Relaxed point defects in PbRuO3 (Pnma)

Each is one defect in a periodic cell, named by the atoms that it adds and removes. Nearby atoms may have rearranged, and its site needn't be the most stable one. Unless it was free, the lattice is the bulk crystal's, which may come from another functional.

One O vacancy (O47Pb16Ru16, net moment 31.7 μB), relaxed in r2SCAN:
79
Lattice="-11.1594 0 0 -5.5797 -7.8619 5.6423 22.3188 15.7238 0" pbc="T T T"
Pb -8.285 1.963 0.049
Pb -2.749 1.983 0.042
Ru 0.006 3.927 0.004
Ru 5.555 3.955 0.014
Ru 5.591 7.862 0.001
Pb 8.45 9.806 0.037
Ru 11.145 11.786 0.007
Pb 14.044 9.852 0.074
O 16.804 13.748 0.295
O 11.191 13.76 0.341
O 0.022 5.894 0.366
O 5.535 5.899 0.386
O -4.099 0.273 1.318
O 1.48 0.281 1.329
O -4.116 3.661 1.334
O 1.485 3.652 1.31
O 7.075 8.118 1.319
O 12.678 8.137 1.296
O 7.095 11.532 1.287
O 12.656 11.522 1.314
O -6.898 0.287 1.501
O -1.304 0.269 1.502
O 4.276 3.549 1.494
O -1.298 3.652 1.498
O 9.906 8.075 1.545
O 4.282 8.209 1.502
O 9.893 11.531 1.539
O 15.386 11.523 1.598
O -8.354 -1.967 2.476
O -2.768 -1.965 2.458
O 2.797 5.899 2.491
O 8.411 5.889 2.491
Ru -8.389 -3.93 2.846
Pb -5.659 -1.99 2.841
Pb -0.078 -1.965 2.848
Ru -2.793 0.007 2.825
Ru 2.777 0.004 2.835
Pb -5.51 1.956 2.775
Pb 0.057 1.956 2.763
Ru -2.774 3.925 2.825
Ru 2.781 3.941 2.823
Pb 11.095 5.907 2.846
Ru 2.799 7.85 2.818
Ru 8.376 7.862 2.828
Pb 11.238 9.817 2.803
Pb 5.635 9.86 2.764
Ru 8.376 11.79 2.811
Pb 5.548 5.896 2.895
O -2.809 1.97 3.169
O 2.709 1.969 3.206
O 8.372 9.83 3.157
O 13.891 9.831 3.2
O -4.305 -3.639 4.11
O -4.283 -0.288 4.13
O 1.312 -0.329 4.148
O 6.885 4.214 4.149
O 6.892 7.573 4.145
O 12.466 7.561 4.137
O -9.889 -3.652 4.168
O -7.093 -3.643 4.348
O -7.077 -0.274 4.342
O -1.482 -0.263 4.327
O 9.737 4.181 4.284
O 4.096 7.578 4.323
O 9.696 7.561 4.313
O -1.516 -3.642 4.352
O 4.045 4.174 4.363
O -11.175 -5.883 5.278
O -5.613 -5.894 5.285
O 0.061 1.98 5.274
O 5.552 1.964 5.304
Ru -5.578 -7.853 5.638
Pb 2.742 -1.962 5.616
Pb -2.861 -1.949 5.589
Ru -5.569 0 5.642
Ru 0.081 3.945 5.564
Pb 8.298 5.871 5.614
Pb 13.89 5.921 5.619
Ru 11.161 7.856 5.637
